Relaxed point defects in Nb5Ge (Cmmm)

Each is one defect in a periodic cell, named by the atoms that it adds and removes. Nearby atoms may have rearranged, and its site needn't be the most stable one. Unless it was free, the lattice is the bulk crystal's, which may come from another functional.

One interstitial F atom (FGe2Nb10), relaxed in r2SCAN with the lattice free:
13
Lattice="2.0256 -6.8229 0 -6.9183 -7.0999 0 -11.3903 -7.2384 -3.5651" pbc="T T T"
Nb -11.663 -11.883 -3.529
Nb -9.464 -14.123 -3.417
Nb -16.407 -16.418 -3.28
Nb -9.77 -16.34 -1.765
Ge -7.123 -13.838 -1.765
Nb -9.408 -11.83 -1.765
F -5.049 -9.819 -1.765
Nb -7.223 -9.249 -1.765
Ge -4.831 -6.96 -1.765
Nb -6.961 -5.1 -1.765
Nb -0.545 -9.041 -0.25
Nb -2.546 -7.023 -0.113
Nb -2.719 -11.606 0
